Relaxed structures from a DFT study of interstitial Nb in Si (Fd-3m)

They can include metastable forms and reference structures, such as a clean host or a free molecule. Learned potentials proposed many of the starting structures, and made any amorphous part.

A periodic cell (NbSi256, net moment 1 μB), relaxed in r2SCAN:
257
Lattice="-10.8885 10.8885 10.8885 10.8885 -10.8885 10.8885 10.8885 10.8885 -10.8885" pbc="T T T"
Si 9.521 6.811 -6.8
Si 6.811 9.521 -6.8
Si 5.443 5.443 -5.442
Si 13.64 8.12 -5.414
Si 8.163 8.163 -5.436
Si 8.12 13.641 -5.414
Si 4.081 4.082 -4.083
Si 9.524 4.081 -4.082
Si 14.97 4.083 -4.084
Si 6.802 6.803 -4.079
Si 12.233 6.791 -4.069
Si 4.08 9.524 -4.082
Si 9.514 9.514 -4.068
Si 6.79 12.234 -4.069
Si 4.083 14.97 -4.084
Si 10.886 2.722 -2.722
Si 16.331 2.724 -2.723
Si 8.165 5.443 -2.72
Si 13.61 5.439 -2.716
Si 5.442 8.165 -2.72
Si 10.882 8.163 -2.712
Si 2.721 10.887 -2.722
Si 8.162 10.882 -2.712
Si 5.439 13.61 -2.716
Si 2.723 16.332 -2.723
Si 9.527 1.361 -1.36
Si 14.969 1.363 -1.363
Si 6.805 4.081 -1.359
Si 12.246 4.08 -1.358
Si 4.081 6.805 -1.359
Si 9.525 6.8 -1.354
Si 1.36 9.527 -1.36
Si 6.799 9.525 -1.354
Si 4.08 12.247 -1.358
Si 1.362 14.97 -1.363
Si 10.888 0.001 0.002
Si 16.329 0.006 0.002
Si 8.165 2.721 0.002
Si 13.608 2.721 0
Si 2.752 2.752 -0.046
Si 5.444 5.445 0.001
Si 10.887 5.441 0.004
Si 2.72 8.166 0.002
Si 8.163 8.164 0.003
Si 0.001 10.889 0.002
Si 5.441 10.888 0.004
Si 10.886 10.887 0.001
Si 2.72 13.609 0
Si 0.006 16.33 0.002
Si 1.437 1.437 1.342
Si 14.974 -1.359 1.364
Si 6.804 1.36 1.363
Si 12.249 1.361 1.362
Si 17.699 1.367 1.355
Si 4.087 4.088 1.372
Si 9.527 4.081 1.364
Si 14.969 4.084 1.358
Si 1.36 6.805 1.363
Si 6.804 6.805 1.365
Si 12.249 6.806 1.361
Si 4.081 9.527 1.364
Si 9.525 9.526 1.362
Si 1.361 12.25 1.362
Si 6.806 12.249 1.361
Si -1.359 14.974 1.364
Si 4.083 14.969 1.358
Si 1.366 17.7 1.355
Si 10.888 -2.72 2.724
Si 16.329 -2.72 2.729
Nb -0.001 0 2.722
Si 2.806 0.002 2.724
Si 8.167 -0.002 2.72
Si 13.61 0 2.723
Si 19.031 -0.022 2.7
Si 5.452 2.727 2.729
Si 10.889 2.721 2.723
Si 16.329 2.72 2.715
Si 0.002 2.807 2.724
Si 8.17 5.448 2.725
Si 13.61 5.444 2.72
Si 2.726 5.452 2.729
Si -0.002 8.168 2.72
Si 5.447 8.171 2.725
Si 10.889 8.168 2.722
Si -2.721 10.889 2.724
Si 2.721 10.889 2.723
Si 8.168 10.89 2.722
Si 0 13.61 2.723
Si 5.444 13.61 2.72
Si -2.721 16.33 2.729
Si 2.72 16.329 2.715
Si -0.023 19.032 2.7
Si 9.527 -4.082 4.083
Si 14.969 -4.085 4.085
Si 6.804 -1.359 4.082
Si 12.249 -1.36 4.084
Si 4.097 1.379 4.101
Si 9.528 1.358 4.081
Si 14.973 1.36 4.082
Si 1.379 4.098 4.101
Si 6.812 4.089 4.085
Si 12.25 4.082 4.082
Si -1.36 6.805 4.082
Si 4.089 6.812 4.085
Si 9.531 6.808 4.085
Si -4.083 9.527 4.083
Si 1.358 9.528 4.081
Si 6.808 9.531 4.085
Si -1.36 12.25 4.083
Si 4.082 12.251 4.082
Si -4.086 14.97 4.085
Si 1.359 14.973 4.082
Si 1.437 -1.38 4.16
Si -1.381 1.437 4.159
Si 10.886 -5.444 5.444
Si 8.165 -2.72 5.443
Si 13.608 -2.723 5.443
Si 5.451 0.006 5.449
Si 10.889 0.001 5.443
Si 16.329 -0.007 5.442
Si 8.167 2.719 5.441
Si 13.612 2.721 5.443
Si 5.447 5.448 5.445
Si 10.89 5.443 5.443
Si 0.006 5.452 5.449
Si -2.72 8.166 5.443
Si 2.718 8.168 5.441
Si 8.169 8.17 5.446
Si 13.609 8.166 5.443
Si -5.445 10.887 5.444
Si 0.001 10.889 5.443
Si 5.442 10.891 5.443
Si -2.723 13.609 5.443
Si 2.72 13.612 5.443
Si 8.165 13.609 5.443
Si -0.008 16.329 5.442
Si 0.002 0.002 5.529
Si 2.732 2.733 5.455
Si 9.524 -6.805 6.803
Si 6.805 -4.081 6.803
Si 12.246 -4.08 6.802
Si 4.087 -1.35 6.81
Si 9.527 -1.358 6.804
Si 1.379 1.379 6.82
Si 6.812 1.363 6.811
Si 12.25 1.36 6.805
Si -1.351 4.088 6.81
Si 4.089 4.09 6.812
Si 9.53 4.076 6.799
Si -4.081 6.805 6.803
Si 1.362 6.812 6.811
Si 6.808 6.808 6.805
Si 12.251 6.803 6.804
Si -6.805 9.524 6.803
Si -1.358 9.527 6.804
Si 4.076 9.53 6.799
Si 9.529 9.53 6.808
Si -4.081 12.247 6.802
Si 1.359 12.251 6.805
Si 6.803 12.251 6.804
Si 8.165 -5.442 8.165
Si 13.61 -5.439 8.161
Si 5.444 -2.721 8.167
Si 10.887 -2.718 8.163
Si 2.726 0.006 8.174
Si 8.17 0.002 8.17
Si 0.006 2.727 8.174
Si 5.447 2.723 8.17
Si 10.89 2.721 8.165
Si -2.722 5.445 8.167
Si 2.722 5.448 8.17
Si 8.166 5.434 8.156
Si -5.442 8.165 8.165
Si 0.002 8.171 8.17
Si 5.433 8.166 8.156
Si 10.894 8.168 8.164
Si -2.719 10.888 8.163
Si 2.72 10.891 8.165
Si 8.168 10.895 8.164
Si -5.439 13.61 8.161
Si 9.521 -9.522 9.534
Si 6.802 -6.801 9.525
Si 12.233 -6.792 9.513
Si 4.081 -4.081 9.528
Si 9.525 -4.076 9.522
Si 1.36 -1.359 9.527
Si 6.804 -1.357 9.527
Si -1.36 1.36 9.527
Si 4.089 1.363 9.535
Si 9.531 1.362 9.531
Si -4.081 4.081 9.528
Si 1.362 4.089 9.535
Si 6.808 4.082 9.53
Si -6.802 6.803 9.525
Si -1.358 6.805 9.527
Si 4.082 6.808 9.53
Si 9.541 6.786 9.508
Si -9.522 9.521 9.534
Si -4.076 9.525 9.522
Si 1.362 9.531 9.531
Si 6.785 9.541 9.508
Si -6.792 12.234 9.513
Si 8.103 8.104 10.826
Si 8.163 -8.159 10.885
Si 5.442 -5.442 10.888
Si 10.882 -5.435 10.885
Si 2.72 -2.72 10.888
Si 8.163 -2.719 10.886
Si 5.447 0.002 10.893
Si -2.72 2.721 10.888
Si 2.718 2.719 10.89
Si 8.169 2.724 10.892
Si -5.442 5.443 10.888
Si 0.002 5.448 10.893
Si 5.433 5.434 10.889
Si -8.159 8.163 10.885
Si -2.72 8.164 10.886
Si 2.723 8.17 10.892
Si -5.435 10.882 10.885
Si 10.866 10.866 10.865
Si 9.514 -6.79 12.236
Si 6.799 -4.076 12.247
Si 4.081 -1.358 12.25
Si 9.525 -1.36 12.248
Si -1.358 4.081 12.25
Si -4.076 6.8 12.247
Si 9.436 9.437 12.159
Si -6.791 9.514 12.236
Si -1.361 9.526 12.248
Si 1.358 1.358 12.25
Si 6.808 1.362 12.253
Si 4.076 4.076 12.253
Si 1.362 6.808 12.253
Si 6.785 6.786 12.263
Si 8.162 -5.435 13.605
Si 5.441 -2.718 13.61
Si 2.721 0.001 13.611
Si 0.001 2.721 13.611
Si 5.442 2.721 13.613
Si -2.719 5.441 13.61
Si 2.72 5.443 13.613
Si -5.435 8.163 13.605
Si 6.79 -6.792 14.956
Si 4.08 -4.08 14.969
Si 1.361 -1.36 14.972
Si -1.36 1.361 14.972
Si 4.082 1.36 14.973
Si -4.081 4.08 14.969
Si 1.36 4.082 14.973
Si -6.792 6.791 14.956
Si 5.439 -5.439 16.333
Si 0 0 16.333
Si 2.72 2.721 16.335
Si -5.439 5.439 16.333
Si 1.359 1.36 17.695
Si 2.72 -0.007 19.052
Si -0.008 2.72 19.052

A periodic cell (NbSi256, charge -1), relaxed in r2SCAN:
257
Lattice="-10.8885 10.8885 10.8885 10.8885 -10.8885 10.8885 10.8885 10.8885 -10.8885" pbc="T T T"
Si 9.519 6.807 -6.798
Si 6.806 9.52 -6.798
Si 5.441 5.442 -5.442
Si 10.878 5.442 -5.444
Si 8.161 8.162 -5.439
Si 4.08 4.081 -4.082
Si 9.525 4.079 -4.08
Si 14.969 4.084 -4.085
Si 6.803 6.804 -4.081
Si 12.235 6.796 -4.074
Si 4.079 9.526 -4.08
Si 9.519 9.52 -4.084
Si 6.796 12.236 -4.074
Si 4.083 14.969 -4.085
Si 10.885 2.72 -2.72
Si 16.33 2.724 -2.724
Si 8.163 5.442 -2.72
Si 13.607 5.441 -2.719
Si 5.441 8.164 -2.72
Si 10.878 8.166 -2.72
Si 2.719 10.885 -2.72
Si 8.165 10.879 -2.72
Si 5.441 13.608 -2.719
Si 2.724 16.33 -2.724
Si 9.525 1.359 -1.359
Si 14.967 1.363 -1.364
Si 6.804 4.081 -1.359
Si 12.246 4.081 -1.358
Si 4.08 6.805 -1.359
Si 9.525 6.802 -1.357
Si 1.358 9.526 -1.359
Si 6.801 9.526 -1.357
Si 4.08 12.247 -1.358
Si 1.362 14.968 -1.364
Si 10.888 0 0.002
Si 16.33 0.01 0
Si 8.162 2.719 0.004
Si 13.608 2.723 0
Si 2.753 2.754 -0.031
Si 5.446 5.447 0.003
Si 10.885 5.442 0.003
Si 2.718 8.163 0.004
Si 8.165 8.166 0.002
Si -0.001 10.888 0.002
Si 5.441 10.885 0.002
Si 2.722 13.609 0
Si 0.009 16.33 0
Si 1.419 1.42 1.303
Si 9.526 -1.36 1.362
Si 14.977 -1.359 1.364
Si 6.799 1.359 1.364
Si 12.25 1.36 1.362
Si 17.695 1.369 1.354
Si 4.092 4.092 1.375
Si 9.525 4.081 1.364
Si 14.967 4.086 1.36
Si 1.358 6.8 1.364
Si 6.807 6.808 1.364
Si 12.247 6.808 1.36
Si -1.361 9.527 1.362
Si 4.08 9.526 1.364
Si 9.527 9.528 1.361
Si 6.807 12.247 1.36
Si 1.36 12.25 1.362
Si -1.359 14.977 1.364
Si 4.086 14.968 1.36
Si 1.368 17.695 1.354
Si 10.888 -2.72 2.722
Si 16.33 -2.722 2.732
Nb -0.001 0 2.722
Si 2.771 0 2.722
Si 8.164 0 2.722
Si 13.611 0 2.722
Si 19.005 0 2.722
Si 5.446 2.722 2.732
Si 10.888 2.72 2.722
Si 16.33 2.723 2.713
Si -0.001 2.771 2.722
Si 2.722 5.447 2.732
Si 8.168 5.447 2.725
Si 13.608 5.447 2.719
Si -0.001 8.165 2.722
Si 5.446 8.169 2.725
Si 10.888 8.168 2.722
Si -2.721 10.888 2.722
Si 2.72 10.888 2.722
Si 8.168 10.888 2.722
Si -0.001 13.612 2.722
Si 5.446 13.608 2.719
Si -2.723 16.33 2.732
Si 2.722 16.33 2.713
Si -0.001 19.006 2.722
Si 9.525 -4.081 4.081
Si 14.967 -4.086 4.085
Si 1.419 -1.42 4.142
Si 6.799 -1.359 4.081
Si 12.25 -1.36 4.083
Si -1.42 1.42 4.142
Si 4.081 1.369 4.091
Si 9.526 1.36 4.083
Si 14.977 1.359 4.081
Si 1.368 4.082 4.091
Si 6.809 4.086 4.085
Si 12.25 4.081 4.081
Si -1.359 6.8 4.081
Si 4.086 6.809 4.085
Si 9.529 6.808 4.085
Si -4.082 9.526 4.081
Si 1.36 9.527 4.083
Si 6.807 9.53 4.085
Si -1.361 12.25 4.083
Si 4.08 12.251 4.081
Si -4.087 14.968 4.085
Si 1.358 14.977 4.081
Si 10.885 -5.442 5.442
Si 8.162 -2.719 5.441
Si 13.608 -2.723 5.445
Si 5.446 0.01 5.445
Si 10.888 0 5.443
Si 16.33 -0.01 5.445
Si 2.726 2.727 5.449
Si 8.168 2.723 5.445
Si 13.614 2.719 5.441
Si 0.009 5.447 5.445
Si 5.446 5.447 5.447
Si 10.891 5.442 5.442
Si -2.719 8.163 5.441
Si 2.722 8.168 5.445
Si 8.169 8.17 5.448
Si -5.442 10.885 5.442
Si -0.001 10.888 5.443
Si 5.441 10.892 5.442
Si -2.723 13.609 5.445
Si 2.718 13.614 5.441
Si 2.753 -2.754 5.476
Si -0.001 0 5.494
Si -2.754 2.754 5.476
Si 9.525 -6.802 6.802
Si 6.804 -4.081 6.803
Si 12.246 -4.081 6.803
Si 9.525 -1.359 6.803
Si 4.092 -1.347 6.815
Si 1.368 1.369 6.804
Si 6.809 1.363 6.809
Si 12.25 1.359 6.803
Si -1.348 4.092 6.815
Si 4.084 4.085 6.807
Si 9.53 4.081 6.803
Si -4.082 6.805 6.803
Si 1.362 6.809 6.809
Si 6.807 6.808 6.806
Si 12.251 6.802 6.802
Si -6.803 9.526 6.802
Si -1.359 9.526 6.803
Si 4.08 9.53 6.803
Si 9.529 9.53 6.811
Si -4.081 12.247 6.803
Si 1.358 12.251 6.803
Si 6.801 12.251 6.802
Si 10.878 -8.166 8.164
Si 8.163 -5.442 8.164
Si 13.607 -5.441 8.164
Si 5.446 -2.719 8.169
Si 10.885 -2.72 8.164
Si 2.722 0.01 8.169
Si 8.168 0.003 8.169
Si 0.009 2.722 8.169
Si 5.446 2.724 8.169
Si 10.891 2.72 8.164
Si -2.72 5.447 8.169
Si 2.724 5.447 8.169
Si 8.169 5.441 8.164
Si -5.443 8.164 8.164
Si 0.003 8.169 8.169
Si 5.441 8.169 8.164
Si 10.898 8.166 8.164
Si -2.72 10.885 8.164
Si 2.719 10.892 8.164
Si 8.165 10.898 8.164
Si -5.442 13.608 8.164
Si 9.519 -9.52 9.529
Si 6.803 -6.804 9.526
Si 12.235 -6.796 9.518
Si 4.08 -4.081 9.527
Si 9.525 -4.079 9.524
Si 1.358 -1.359 9.522
Si 6.807 -1.358 9.53
Si -1.359 1.359 9.522
Si 4.086 1.363 9.531
Si 9.529 1.363 9.53
Si -4.082 4.081 9.527
Si 1.362 4.086 9.531
Si 6.807 4.084 9.53
Si -6.804 6.804 9.526
Si -1.359 6.808 9.53
Si 4.083 6.808 9.53
Si 9.541 6.796 9.518
Si -9.52 9.52 9.529
Si -4.08 9.526 9.524
Si 1.362 9.53 9.53
Si 6.796 9.541 9.519
Si -6.797 12.236 9.518
Si 8.161 -8.161 10.884
Si 5.441 -5.442 10.886
Si 10.878 -5.442 10.888
Si 2.718 -2.719 10.885
Si 8.165 -2.72 10.888
Si -0.001 0 10.887
Si 5.446 0.003 10.891
Si -2.719 2.719 10.885
Si 2.722 2.723 10.89
Si 8.169 2.726 10.892
Si -5.443 5.442 10.886
Si 0.003 5.447 10.891
Si 5.441 5.441 10.891
Si 8.134 8.135 10.857
Si -8.162 8.162 10.884
Si -2.721 8.166 10.888
Si 2.725 8.17 10.892
Si -5.442 10.879 10.888
Si 9.519 -6.807 12.242
Si 6.801 -4.079 12.248
Si 4.08 -1.359 12.248
Si 1.36 1.36 12.249
Si -1.359 4.081 12.248
Si -4.08 6.802 12.248
Si -6.807 9.52 12.242
Si 9.468 9.469 12.191
Si 6.807 1.363 12.252
Si 4.08 4.081 12.253
Si 1.362 6.808 12.252
Si 6.796 6.796 12.264
Si 8.165 -5.442 13.601
Si 5.441 -2.72 13.608
Si 2.72 0 13.611
Si -0.001 2.72 13.611
Si 5.441 2.72 13.614
Si -2.72 5.442 13.608
Si 2.719 5.442 13.614
Si -5.442 8.166 13.601
Si 6.796 -6.796 14.958
Si 4.08 -4.081 14.969
Si 1.36 -1.36 14.972
Si -1.361 1.36 14.972
Si 4.08 1.359 14.973
Si -4.081 4.081 14.969
Si 1.358 4.081 14.973
Si -6.797 6.796 14.958
Si 5.441 -5.441 16.33
Si 2.722 -2.723 16.331
Si -0.001 0 16.334
Si -2.723 2.723 16.331
Si 2.718 2.719 16.337
Si -5.442 5.441 16.33
Si 1.358 1.359 17.699
Si 2.722 -0.01 19.053
Si -0.001 0 21.728
